Relaxed point defects in ZnAl2GeN4 (I-42m)

Each is one defect in a periodic cell, named by the atoms that it adds and removes. Nearby atoms may have rearranged, and its site needn't be the most stable one. Unless it was free, the lattice is the bulk crystal's, which may come from another functional.

Zn in place of one N atom (Al20Ge10N39Zn11, charge -3), loosely relaxed in r2SCAN:
80
Lattice="-4.4615 0 8.7258 -8.923 4.4615 0 -6.6923 -6.6923 -4.3629" pbc="T T T"
Zn -15.561 -2.184 -4.232
N -7.956 -5.467 -3.265
N -10.004 -3.419 -3.279
Al -6.805 -4.293 -2.284
Al -13.22 -2.343 -2.299
Al -11.08 -4.545 -2.211
Al -9.026 -2.184 -2.231
Al -11.227 0 -2.182
N -12.069 -3.402 -1.172
N -7.884 -3.158 -1.173
N -10.162 -1.15 -1.163
N -5.663 -1.204 -1.161
N -7.763 1.105 -1.196
N -10.065 -5.687 -1.13
Zn -14.392 -1.014 -1.097
N -12.11 1.297 -1.142
Zn -8.878 -4.485 0.009
Zn -13.394 -4.402 -0.005
Ge -6.703 -2.271 -0.024
Ge -11.18 -2.228 -0.018
Zn -4.446 -0.072 -0.007
Zn -8.951 -0.025 0.001
Ge -6.698 2.115 -0.031
Ge -11.082 2.288 0.016
Ge -15.647 -2.241 0.068
Zn -13.217 0.203 0.196
N -10.105 -3.276 1.139
N -7.742 -1.177 1.134
N -5.611 1.114 1.133
N -7.688 3.17 1.097
N -12.089 -1.19 1.24
N -3.243 -1.17 1.169
N -10.062 1.207 1.155
N -14.605 -3.402 1.252
N -5.67 -3.156 1.259
N -16.788 -1.218 1.281
Al -13.424 -2.215 2.087
Al -15.633 -0.016 2.132
Al -11.156 -4.447 2.179
Al -17.914 -2.264 2.249
Al -8.925 -2.228 2.164
Al -4.442 -2.176 2.222
Al -11.103 0.035 2.204
Al -6.688 -0.02 2.187
Al -2.158 0.001 2.223
Al -8.882 2.257 2.23
N -10.02 -5.505 3.245
N -16.839 -3.493 3.209
N -12.375 -3.405 3.164
N -7.883 -3.405 3.194
N -14.426 -1.039 3.155
N -9.924 -1.008 3.203
N -12.349 1.047 3.215
N -7.844 1.037 3.234
N -5.5 -1.019 3.255
N -10.039 3.308 3.258
Zn -15.598 -2.259 4.232
Zn -11.196 -2.181 4.243
Ge -13.432 -4.469 4.285
Zn -6.707 -2.243 4.341
Ge -13.427 0.004 4.325
Ge -8.943 -4.454 4.353
Ge -8.888 -0.013 4.379
Ge -4.447 0.014 4.391
Zn -11.181 2.196 4.395
N -9.998 -3.285 5.367
N -16.691 -1.055 5.351
N -12.386 -1.061 5.454
N -7.852 -1.059 5.529
N -14.455 1.043 5.502
N -10 0.982 5.509
N -5.504 1.058 5.517
N -12.362 3.384 5.533
Al -11.185 -0.069 6.507
Al -13.404 2.207 6.549
Al -8.944 -2.27 6.552
Al -6.664 -0.012 6.55
Al -8.964 2.149 6.555
N -5.569 -1.133 7.604
N -7.776 1.111 7.562

Zn in place of one N atom (Al20Ge10N39Zn11, charge +2, atomic moments summing to 0.7 μB), loosely relaxed in r2SCAN:
80
Lattice="-4.4615 0 8.7258 -8.923 4.4615 0 -6.6923 -6.6923 -4.3629" pbc="T T T"
N -7.924 -5.545 -3.242
N -9.988 -3.435 -3.216
Al -6.945 -4.301 -2.343
Al -13.241 -2.492 -2.327
Al -11.127 -4.528 -2.177
Al -8.977 -2.213 -2.189
Al -11.074 0.013 -2.199
Zn -13.655 -0.254 -1.753
N -5.671 -1.188 -1.15
N -12.235 1.163 -1.174
N -7.768 1.15 -1.161
N -10.099 -5.677 -1.131
N -12.171 -3.346 -1.124
N -7.809 -3.249 -1.128
N -10.137 -1.187 -1.137
Zn -8.938 -4.497 0.03
Ge -11.148 -2.259 0.009
Ge -15.572 -2.244 0.028
Ge -6.718 -2.218 -0.002
Zn -8.933 -0.011 0.007
Zn -4.478 -0.024 0.011
Ge -11.156 2.228 0.023
Ge -6.703 2.162 -0.031
Zn -8.939 4.436 -0.007
Zn -13.269 0.112 0.448
N -7.753 -1.184 1.145
N -10.12 1.161 1.145
N -5.652 1.165 1.148
N -7.768 3.222 1.112
N -14.564 -3.341 1.205
N -10.112 -3.292 1.158
N -5.695 -3.239 1.196
N -16.684 -1.197 1.173
N -12.17 -1.241 1.21
N -3.295 -1.203 1.151
Al -11.169 -4.478 2.178
Al -17.856 -2.267 2.172
Al -13.401 -2.283 2.211
Al -8.928 -2.231 2.172
Al -4.478 -2.193 2.229
Al -15.646 -0.021 2.189
Al -11.119 -0.011 2.223
Al -6.706 -0.005 2.188
Al -2.237 -0.034 2.205
Al -8.941 2.21 2.194
N -9.992 -5.54 3.212
N -16.819 -3.44 3.229
N -12.34 -3.447 3.244
N -7.879 -3.408 3.211
N -14.443 -1.056 3.215
N -9.954 -1.06 3.232
N -5.527 -1.033 3.236
N -12.345 1.038 3.2
N -7.882 1.043 3.215
N -9.966 3.401 3.22
Ge -13.44 -4.492 4.331
Ge -8.938 -4.466 4.271
Zn -15.593 -2.28 4.312
Zn -11.194 -2.191 4.313
Ge -13.387 -0.003 4.345
Zn -6.699 -2.226 4.355
Ge -8.922 0.01 4.363
Ge -4.468 -0.008 4.382
Zn -11.155 2.231 4.367
Zn -6.715 2.199 4.394
N -9.963 -3.399 5.49
N -12.363 -1.065 5.5
N -16.807 -1.038 5.509
N -7.864 -1.036 5.494
N -9.997 1.024 5.503
N -5.513 1.034 5.523
N -14.427 1.051 5.484
N -12.348 3.393 5.511
Al -8.926 -2.132 6.525
Al -11.182 -0.014 6.528
Al -6.694 -0.008 6.545
Al -13.391 2.221 6.538
Al -8.955 2.191 6.546
N -5.669 -1.216 7.579
N -7.774 1.141 7.577

Zn in place of one N atom (Al20Ge10N39Zn11, charge +4, atomic moments summing to 0.6 μB), loosely relaxed in r2SCAN:
80
Lattice="-4.4615 0 8.7258 -8.923 4.4615 0 -6.6923 -6.6923 -4.3629" pbc="T T T"
N -7.929 -5.546 -3.269
N -9.98 -3.433 -3.216
Al -7.059 -4.216 -2.418
Al -13.122 -2.604 -2.427
Al -11.103 -4.548 -2.178
Al -8.991 -2.186 -2.187
Al -11.077 0.021 -2.179
Zn -13.669 -0.293 -1.702
N -7.768 1.145 -1.174
N -10.085 -5.687 -1.125
N -12.148 -3.36 -1.113
N -7.822 -3.231 -1.117
N -10.14 -1.177 -1.129
N -5.673 -1.18 -1.149
N -12.257 1.144 -1.147
Ge -6.695 2.144 -0.06
Zn -8.961 -4.475 0.014
Ge -11.131 -2.259 0.014
Ge -6.727 -2.194 0.001
Zn -8.929 -0.007 0.009
Zn -4.478 -0.019 0.002
Ge -11.146 2.231 0.032
Ge -15.71 -2.337 0.12
Zn -13.213 0.175 0.512
N -14.543 -3.3 1.149
N -3.294 -1.197 1.148
N -5.647 1.172 1.142
N -7.759 3.219 1.086
N -10.106 -3.294 1.165
N -5.704 -3.232 1.189
N -16.674 -1.174 1.154
N -12.159 -1.235 1.204
N -7.759 -1.18 1.157
N -10.113 1.166 1.156
Al -11.17 -4.476 2.174
Al -17.877 -2.266 2.186
Al -13.381 -2.257 2.212
Al -8.927 -2.236 2.183
Al -4.484 -2.173 2.233
Al -15.639 0.003 2.208
Al -11.1 -0.011 2.235
Al -6.705 -0.004 2.189
Al -2.249 -0.016 2.176
Al -8.907 2.196 2.172
N -9.993 -5.539 3.214
N -16.804 -3.426 3.217
N -12.34 -3.439 3.239
N -7.89 -3.42 3.237
N -14.444 -1.05 3.213
N -5.534 -1.03 3.241
N -12.346 1.043 3.188
N -7.88 1.043 3.221
N -9.921 3.442 3.185
N -9.955 -1.078 3.255
Ge -13.453 -4.487 4.306
Ge -8.949 -4.482 4.287
Zn -15.562 -2.288 4.297
Zn -11.208 -2.183 4.312
Zn -6.701 -2.223 4.361
Ge -13.389 0.006 4.351
Ge -8.912 0.002 4.368
Ge -4.471 -0.01 4.382
Zn -11.179 2.212 4.368
Zn -6.687 2.175 4.372
N -12.361 -1.063 5.496
N -7.874 -1.052 5.503
N -14.437 1.049 5.486
N -9.992 1.04 5.485
N -5.511 1.031 5.525
N -12.337 3.393 5.502
N -9.967 -3.475 5.574
N -16.85 -1.043 5.564
Al -11.177 -0.012 6.518
Al -6.694 -0.019 6.538
Al -13.393 2.219 6.533
Al -8.956 2.189 6.534
Al -8.928 -2.137 6.552
N -5.673 -1.224 7.574
N -7.777 1.15 7.552
Zn -13.405 4.427 8.704

Zn in place of one N atom (Al20Ge10N39Zn11, charge -2, atomic moments summing to 0.6 μB), loosely relaxed in r2SCAN:
80
Lattice="-4.4615 0 8.7258 -8.923 4.4615 0 -6.6923 -6.6923 -4.3629" pbc="T T T"
Zn -15.578 -2.2 -4.26
N -9.991 -3.426 -3.27
N -7.908 -5.465 -3.222
Al -6.766 -4.245 -2.261
Al -13.203 -2.377 -2.346
Al -11.081 -4.546 -2.211
Al -9.017 -2.188 -2.225
Al -11.204 0.004 -2.204
N -12.074 -3.397 -1.178
N -7.872 -3.162 -1.157
N -10.161 -1.153 -1.166
N -5.659 -1.204 -1.16
N -7.766 1.105 -1.198
N -12.119 1.281 -1.161
N -10.064 -5.683 -1.128
Zn -14.391 -1.083 -1.093
Zn -8.887 -4.481 0.018
Zn -13.393 -4.407 -0.007
Ge -11.177 -2.235 -0.027
Ge -6.713 -2.244 -0.01
Zn -4.448 -0.067 -0.002
Zn -8.956 -0.018 -0.003
Ge -6.7 2.111 -0.038
Ge -11.091 2.281 0.009
Ge -15.66 -2.283 0.119
Zn -13.258 0.276 0.167
N -10.112 -3.267 1.142
N -7.75 -1.165 1.14
N -5.617 1.119 1.133
N -7.704 3.166 1.08
N -12.16 -1.178 1.172
N -3.245 -1.174 1.166
N -10.078 1.203 1.15
N -14.593 -3.408 1.271
N -5.681 -3.163 1.252
N -16.787 -1.218 1.284
Al -13.412 -2.236 2.121
Al -11.152 -4.451 2.18
Al -8.929 -2.221 2.166
Al -4.448 -2.175 2.224
Al -15.643 -0.012 2.151
Al -11.132 0.026 2.18
Al -6.691 -0.01 2.191
Al -2.168 -0.003 2.223
Al -8.892 2.255 2.222
Al -17.914 -2.268 2.254
N -16.834 -3.494 3.212
N -12.357 -3.412 3.182
N -7.886 -3.398 3.196
N -14.423 -1.041 3.154
N -9.948 -1.008 3.19
N -12.349 1.046 3.208
N -7.853 1.045 3.23
N -10.018 -5.507 3.251
N -5.502 -1.015 3.252
N -10.03 3.325 3.263
Zn -15.586 -2.269 4.235
Ge -13.402 -4.475 4.316
Ge -8.932 -4.455 4.349
Zn -11.186 -2.182 4.258
Zn -6.705 -2.235 4.34
Ge -13.42 0.002 4.324
Ge -8.902 -0.004 4.365
Ge -4.448 0.014 4.391
Zn -11.18 2.195 4.394
N -9.979 -3.29 5.377
N -16.686 -1.06 5.352
N -12.381 -1.063 5.457
N -7.856 -1.046 5.514
N -14.449 1.046 5.491
N -9.994 0.987 5.512
N -5.503 1.061 5.515
N -12.36 3.387 5.531
Al -8.93 -2.246 6.538
Al -11.183 -0.064 6.508
Al -6.666 -0.007 6.543
Al -13.401 2.206 6.543
Al -8.952 2.14 6.576
N -5.584 -1.144 7.594
N -7.751 1.112 7.588

Zn in place of one Ge atom (Al20Ge9N40Zn11, charge -2), relaxed in r2SCAN:
80
Lattice="-4.4615 0 8.7258 -8.923 4.4615 0 -6.6923 -6.6923 -4.3629" pbc="T T T"
Zn -15.616 -2.231 -4.339
N -7.884 -5.506 -3.215
N -9.974 -3.418 -3.224
Al -11.155 -4.464 -2.183
Al -6.67 -4.475 -2.179
Al -13.397 -2.209 -2.183
Al -8.928 -2.239 -2.189
Al -11.158 -0.003 -2.191
N -10.113 -5.648 -1.159
N -12.198 -3.28 -1.161
N -7.746 -3.275 -1.159
N -10.112 -1.192 -1.157
N -5.655 -1.189 -1.153
N -14.502 -1.119 -1.239
N -12.192 1.191 -1.162
N -7.739 1.176 -1.15
Zn -8.896 -4.497 0.016
Zn -13.411 -4.431 0.018
Zn -15.615 -2.232 -0.007
Ge -11.169 -2.233 -0.001
Ge -6.694 -2.25 -0.005
Zn -13.417 -0.031 -0.031
Zn -8.924 -0.013 -0.015
Zn -4.468 -0.009 -0.004
Ge -11.154 2.225 -0.003
Ge -6.691 2.231 -0.002
N -10.115 -3.268 1.146
N -5.646 -3.278 1.15
N -12.204 -1.179 1.147
N -7.738 -1.189 1.14
N -3.302 -1.194 1.123
N -10.101 1.155 1.116
N -5.646 1.174 1.144
N -7.734 3.265 1.141
N -14.502 -3.346 1.224
N -16.73 -1.12 1.228
Al -11.153 -4.46 2.186
Al -13.401 -2.253 2.167
Al -17.832 -2.208 2.176
Al -8.927 -2.231 2.18
Al -4.461 -2.238 2.176
Al -15.641 -0.015 2.17
Al -11.159 0.004 2.171
Al -6.692 -0.002 2.181
Al -2.219 -0.027 2.187
Al -8.944 2.241 2.186
N -10.037 3.343 3.128
N -9.992 -5.508 3.242
N -16.805 -3.429 3.215
N -12.318 -3.409 3.237
N -7.873 -3.383 3.235
N -14.427 -1.043 3.215
N -9.969 -1.034 3.21
N -5.503 -1.047 3.216
N -12.344 1.04 3.214
N -7.871 1.04 3.206
Zn -15.612 -2.238 4.332
Zn -11.121 2.261 4.341
Ge -13.38 -4.466 4.36
Ge -8.922 -4.455 4.362
Zn -11.151 -2.221 4.359
Zn -6.689 -2.22 4.366
Ge -13.389 0 4.354
Ge -8.921 0.014 4.36
Ge -4.447 0.001 4.366
N -9.968 -3.384 5.491
N -16.77 -1.049 5.476
N -12.342 -1.044 5.51
N -7.871 -1.035 5.514
N -9.971 1.04 5.516
N -5.496 1.04 5.51
N -14.427 1.051 5.512
N -12.335 3.408 5.516
Al -8.921 -2.229 6.54
Al -11.154 0.001 6.537
Al -6.685 0.008 6.55
Al -13.378 2.234 6.544
Al -8.899 2.243 6.533
N -5.64 -1.184 7.581
N -7.741 1.16 7.6

Al in place of one N atom (Al21Ge10N39Zn10, charge +2), loosely relaxed in r2SCAN:
80
Lattice="-4.4615 0 8.7258 -8.923 4.4615 0 -6.6923 -6.6923 -4.3629" pbc="T T T"
N -7.898 -5.567 -3.198
N -9.965 -3.437 -3.209
Al -6.71 -4.212 -2.357
Al -13.139 -2.239 -2.352
Al -15.494 -2.102 -2.262
Al -11.158 -4.472 -2.17
Al -8.94 -2.215 -2.19
Al -11.129 0.024 -2.183
N -7.737 -3.268 -1.155
N -10.114 -1.185 -1.155
N -5.654 -1.181 -1.15
N -7.759 1.172 -1.15
N -10.141 -5.635 -1.11
N -12.2 -3.265 -1.146
N -12.258 1.122 -1.126
Zn -8.895 -4.482 0.011
Zn -13.403 -4.447 0.022
Ge -11.131 -2.228 0.008
Ge -6.695 -2.213 0.006
Zn -8.926 -0.024 -0.013
Zn -4.497 -0.017 0.011
Ge -11.193 2.19 0.005
Ge -6.702 2.18 -0.013
Zn -13.427 -0.06 0.107
Ge -15.337 -1.993 0.292
N -10.091 -3.279 1.137
N -5.667 -3.272 1.15
N -7.742 -1.175 1.144
N -3.319 -1.216 1.139
N -10.127 1.149 1.129
N -16.708 -1.157 1.247
N -12.185 -1.219 1.166
N -5.666 1.188 1.168
N -7.79 3.268 1.164
N -14.537 -3.362 1.282
Al -11.144 -4.445 2.167
Al -13.346 -2.259 2.234
Al -17.844 -2.244 2.196
Al -8.922 -2.22 2.177
Al -4.484 -2.246 2.2
Al -15.627 0.031 2.224
Al -11.165 -0.009 2.188
Al -6.691 -0.021 2.2
Al -2.397 -0.026 2.207
Al -8.939 2.068 2.203
N -9.878 3.503 3.126
N -9.958 -5.486 3.21
N -7.876 -3.377 3.222
N -14.399 -1.032 3.206
N -9.966 -1.029 3.202
N -5.507 -1.05 3.23
N -12.318 1.068 3.221
N -16.819 -3.43 3.253
N -12.311 -3.446 3.268
N -7.859 1.018 3.251
Ge -13.425 -4.479 4.343
Ge -8.903 -4.432 4.348
Zn -15.552 -2.245 4.299
Zn -11.158 -2.169 4.322
Zn -6.699 -2.22 4.372
Ge -13.373 0.016 4.363
Ge -8.931 -0.019 4.382
Ge -4.488 -0.004 4.394
Zn -11.119 2.269 4.36
N -9.918 -3.306 5.437
N -16.689 -1 5.421
N -12.342 -1.049 5.506
N -7.876 -1.046 5.518
N -14.428 1.055 5.497
N -9.986 1.052 5.499
N -5.516 1.052 5.534
N -12.327 3.413 5.51
Al -11.163 -0.006 6.535
Al -6.72 -0.001 6.529
Al -13.384 2.208 6.515
Al -8.906 -2.208 6.559
Al -8.951 2.191 6.58
N -5.701 -1.244 7.541
N -7.76 1.14 7.607
Zn -4.495 -0.019 8.401

Al in place of one N atom (Al21Ge10N39Zn10, charge +4), loosely relaxed in r2SCAN:
80
Lattice="-4.4615 0 8.7258 -8.923 4.4615 0 -6.6923 -6.6923 -4.3629" pbc="T T T"
N -7.944 -5.563 -3.273
N -9.98 -3.433 -3.214
N -12.432 -1.031 -3.091
Al -7.071 -4.284 -2.357
Al -13.179 -2.619 -2.366
Al -11.103 -4.547 -2.175
Al -8.98 -2.197 -2.186
Al -11.014 0.012 -2.182
Al -13.536 -0.157 -1.807
N -12.286 1.11 -1.168
N -7.769 1.152 -1.174
N -10.086 -5.69 -1.129
N -12.141 -3.367 -1.105
N -7.824 -3.234 -1.109
N -10.123 -1.187 -1.12
N -5.686 -1.17 -1.142
Ge -6.693 2.153 -0.062
Zn -8.96 -4.486 0.024
Ge -11.126 -2.268 0.02
Ge -15.618 -2.242 0.023
Ge -6.732 -2.197 0.008
Zn -8.916 -0.003 0.016
Zn -4.479 -0.001 0
Ge -11.16 2.219 0.033
Zn -8.954 4.413 -0.025
Zn -13.296 0.089 0.544
N -14.55 -3.278 1.132
N -16.656 -1.176 1.137
N -3.306 -1.205 1.135
N -10.122 1.158 1.147
N -5.65 1.18 1.144
N -7.77 3.212 1.083
N -10.103 -3.298 1.172
N -5.711 -3.229 1.2
N -12.154 -1.245 1.211
N -7.759 -1.182 1.165
Al -11.171 -4.482 2.172
Al -17.853 -2.264 2.157
Al -13.383 -2.274 2.212
Al -8.929 -2.235 2.188
Al -4.484 -2.179 2.232
Al -15.65 -0.005 2.208
Al -11.104 -0.014 2.232
Al -6.703 0.001 2.19
Al -2.253 -0.036 2.181
Al -8.925 2.2 2.174
N -9.995 -5.554 3.209
N -16.803 -3.417 3.218
N -12.334 -3.447 3.248
N -14.444 -1.052 3.218
N -5.533 -1.031 3.24
N -12.34 1.044 3.188
N -7.884 1.048 3.215
N -9.921 3.445 3.189
N -7.894 -3.425 3.251
N -9.958 -1.08 3.258
Ge -13.456 -4.493 4.309
Ge -8.959 -4.496 4.271
Zn -15.559 -2.299 4.298
Zn -11.217 -2.182 4.312
Ge -13.376 0.004 4.343
Zn -6.697 -2.219 4.361
Ge -8.92 0.014 4.361
Ge -4.471 -0.009 4.38
Zn -11.156 2.24 4.354
Zn -6.697 2.18 4.384
N -12.357 -1.064 5.501
N -7.876 -1.045 5.494
N -9.994 1.046 5.485
N -5.514 1.029 5.527
N -14.424 1.052 5.477
N -12.338 3.397 5.502
N -9.96 -3.523 5.637
Al -8.941 -2.084 6.547
Al -11.179 0.002 6.516
Al -6.7 -0.012 6.537
Al -13.387 2.226 6.532
Al -8.95 2.216 6.51
N -7.784 1.162 7.541
N -5.695 -1.239 7.568

Al in place of one N atom (Al21Ge10N39Zn10, charge +6), loosely relaxed in r2SCAN:
80
Lattice="-4.4615 0 8.7258 -8.923 4.4615 0 -6.6923 -6.6923 -4.3629" pbc="T T T"
N -7.928 -5.554 -3.271
N -9.982 -3.435 -3.215
N -12.432 -1.018 -3.078
Al -7.126 -4.172 -2.461
Al -13.07 -2.671 -2.471
Al -11.093 -4.562 -2.17
Al -8.994 -2.187 -2.185
Al -10.962 0.032 -2.171
Al -13.423 -0.043 -1.853
N -7.782 1.143 -1.174
N -12.24 1.158 -1.165
N -10.081 -5.694 -1.12
N -12.148 -3.364 -1.102
N -7.826 -3.236 -1.109
N -10.119 -1.184 -1.11
N -5.689 -1.155 -1.135
Ge -6.71 2.132 -0.061
Zn -8.969 -4.483 0.016
Ge -11.117 -2.278 0.012
Ge -6.744 -2.184 -0.005
Zn -8.914 -0.007 0.028
Zn -4.488 -0.008 0.021
Ge -11.126 2.251 0.048
Zn -8.954 4.42 -0.016
Ge -15.811 -2.44 0.209
Zn -13.256 0.125 0.584
N -3.298 -1.196 1.14
N -10.109 1.164 1.149
N -5.653 1.183 1.15
N -7.766 3.228 1.085
N -14.551 -3.329 1.162
N -10.1 -3.299 1.172
N -5.723 -3.24 1.168
N -12.16 -1.259 1.188
N -16.698 -1.187 1.169
N -7.756 -1.183 1.168
Al -11.174 -4.476 2.169
Al -17.905 -2.276 2.203
Al -13.386 -2.278 2.211
Al -8.929 -2.236 2.185
Al -4.487 -2.168 2.225
Al -15.655 -0.007 2.207
Al -11.091 -0.014 2.222
Al -6.706 -0.001 2.196
Al -2.253 -0.014 2.178
Al -8.903 2.197 2.17
N -10.013 -5.544 3.226
N -16.815 -3.426 3.231
N -14.448 -1.054 3.201
N -5.533 -1.033 3.237
N -12.352 1.031 3.157
N -7.883 1.049 3.216
N -9.924 3.438 3.181
N -12.336 -3.444 3.25
N -7.888 -3.42 3.253
N -9.959 -1.082 3.258
Ge -13.461 -4.499 4.302
Ge -8.961 -4.489 4.255
Zn -15.53 -2.316 4.26
Zn -11.235 -2.154 4.285
Ge -13.382 0 4.33
Zn -6.694 -2.214 4.358
Ge -8.916 0.018 4.357
Ge -4.471 -0.013 4.38
Zn -11.204 2.191 4.361
Zn -6.689 2.165 4.37
N -12.368 -1.067 5.493
N -7.863 -1.031 5.482
N -10.005 1.037 5.482
N -5.507 1.033 5.52
N -14.413 1.06 5.459
N -12.337 3.388 5.498
N -9.949 -3.517 5.658
Al -11.194 -0.005 6.515
Al -6.682 -0.01 6.531
Al -13.388 2.228 6.528
Al -8.924 -2.027 6.562
Al -8.971 2.159 6.558
N -5.677 -1.228 7.568
N -7.779 1.135 7.559

Al in place of one N atom (Al21Ge10N39Zn10, charge -2), loosely relaxed in r2SCAN:
80
Lattice="-4.4615 0 8.7258 -8.923 4.4615 0 -6.6923 -6.6923 -4.3629" pbc="T T T"
Zn -15.575 -2.197 -4.255
N -7.967 -5.478 -3.278
N -10.004 -3.419 -3.274
Al -6.866 -4.26 -2.333
Al -13.185 -2.407 -2.346
Al -11.077 -4.551 -2.208
Al -9.028 -2.177 -2.228
Al -11.209 0.01 -2.189
N -12.067 -3.405 -1.163
N -7.884 -3.151 -1.164
N -10.167 -1.151 -1.16
N -5.664 -1.207 -1.165
N -7.764 1.104 -1.199
N -10.06 -5.688 -1.128
Al -14.37 -0.991 -1.079
N -12.12 1.288 -1.145
Zn -8.887 -4.48 0.011
Zn -13.387 -4.417 0.002
Ge -11.164 -2.237 -0.01
Ge -6.715 -2.244 -0.015
Zn -4.45 -0.07 -0.011
Zn -8.954 -0.02 -0.002
Ge -6.695 2.109 -0.043
Ge -11.088 2.285 0.013
Ge -15.678 -2.282 0.097
Zn -13.179 0.232 0.259
N -10.099 -3.28 1.148
N -7.749 -1.166 1.14
N -5.614 1.119 1.131
N -7.699 3.161 1.081
N -12.088 -1.201 1.244
N -3.25 -1.174 1.163
N -10.071 1.203 1.151
N -14.597 -3.397 1.25
N -5.679 -3.155 1.251
N -16.78 -1.214 1.274
Al -13.411 -2.226 2.113
Al -15.636 -0.009 2.145
Al -11.153 -4.452 2.183
Al -17.912 -2.262 2.248
Al -8.924 -2.223 2.171
Al -4.448 -2.173 2.222
Al -11.101 0.031 2.209
Al -6.688 -0.013 2.19
Al -2.173 -0.006 2.212
Al -8.889 2.246 2.218
N -16.834 -3.487 3.209
N -12.368 -3.413 3.177
N -7.881 -3.4 3.197
N -14.427 -1.04 3.155
N -9.925 -1.01 3.211
N -12.349 1.048 3.21
N -7.846 1.045 3.234
N -10.033 3.314 3.25
N -10.014 -5.507 3.251
N -5.5 -1.015 3.254
Zn -15.596 -2.255 4.237
Ge -13.443 -4.471 4.281
Ge -8.936 -4.449 4.347
Zn -11.191 -2.18 4.251
Zn -6.702 -2.237 4.341
Ge -13.423 0.005 4.324
Ge -8.887 -0.007 4.378
Ge -4.447 0.014 4.391
Zn -11.183 2.195 4.391
N -9.99 -3.294 5.382
N -16.701 -1.051 5.367
N -12.385 -1.062 5.454
N -7.848 -1.054 5.522
N -14.451 1.045 5.497
N -10 0.987 5.505
N -5.501 1.058 5.519
N -12.356 3.388 5.53
Al -8.933 -2.249 6.543
Al -11.184 -0.066 6.503
Al -6.663 -0.012 6.547
Al -13.4 2.209 6.543
Al -8.964 2.15 6.554
N -5.577 -1.142 7.598
N -7.777 1.113 7.557

Al in place of one N atom (Al21Ge10N39Zn10, charge +3, atomic moments summing to 0.6 μB), relaxed in r2SCAN:
80
Lattice="-4.4615 0 8.7258 -8.923 4.4615 0 -6.6923 -6.6923 -4.3629" pbc="T T T"
N -7.863 -5.555 -3.169
N -9.957 -3.44 -3.205
Al -6.788 -4.146 -2.349
Al -13.075 -2.312 -2.336
Al -15.5 -2.111 -2.256
Al -11.136 -4.49 -2.163
Al -8.959 -2.192 -2.184
Al -11.13 0.032 -2.184
N -10.129 -5.644 -1.099
N -12.166 -3.3 -1.12
N -7.773 -3.236 -1.13
N -10.128 -1.172 -1.148
N -5.656 -1.18 -1.148
N -12.235 1.155 -1.141
N -7.758 1.181 -1.137
Zn -8.915 -4.464 0.018
Ge -11.126 -2.226 0.017
Ge -6.698 -2.202 0.013
Zn -8.924 -0.024 -0.007
Zn -4.497 -0.013 0.008
Ge -11.177 2.208 0.005
Ge -6.689 2.187 -0.018
Zn -13.347 0.034 0.094
Ge -15.471 -2.127 0.195
N -5.663 -3.291 1.13
N -12.215 -1.207 1.142
N -3.315 -1.21 1.137
N -10.127 1.153 1.131
N -14.543 -3.34 1.239
N -10.092 -3.27 1.151
N -16.685 -1.165 1.204
N -7.738 -1.171 1.154
N -5.664 1.198 1.17
N -7.778 3.302 1.195
Al -11.143 -4.443 2.165
Al -17.837 -2.243 2.186
Al -13.359 -2.249 2.22
Al -8.916 -2.219 2.185
Al -4.486 -2.246 2.196
Al -15.621 0.02 2.212
Al -11.168 -0.013 2.186
Al -6.687 -0.018 2.203
Al -2.402 -0.032 2.215
Al -8.938 2.055 2.209
N -9.896 3.479 3.142
N -9.945 -5.484 3.202
N -7.87 -3.39 3.22
N -5.504 -1.051 3.227
N -14.409 -1.038 3.204
N -9.97 -1.032 3.204
N -12.328 1.057 3.212
N -16.809 -3.421 3.25
N -12.315 -3.438 3.255
N -7.856 1.017 3.256
Ge -13.418 -4.466 4.337
Ge -8.901 -4.434 4.348
Zn -15.551 -2.241 4.306
Zn -11.16 -2.168 4.322
Zn -6.696 -2.222 4.368
Ge -13.38 0.011 4.36
Ge -8.933 -0.019 4.383
Ge -4.486 -0.012 4.397
Zn -11.156 2.227 4.375
Zn -6.694 2.223 4.385
N -16.717 -1.008 5.45
N -9.927 -3.336 5.459
N -12.345 -1.046 5.508
N -7.878 -1.048 5.513
N -5.511 1.046 5.538
N -14.428 1.054 5.495
N -9.982 1.053 5.505
N -12.323 3.411 5.514
Al -11.165 -0.004 6.54
Al -6.719 -0.004 6.526
Al -13.385 2.206 6.516
Al -8.909 -2.201 6.556
Al -8.942 2.194 6.576
N -5.69 -1.234 7.543
N -7.752 1.146 7.608
Zn -4.48 -0.014 8.38
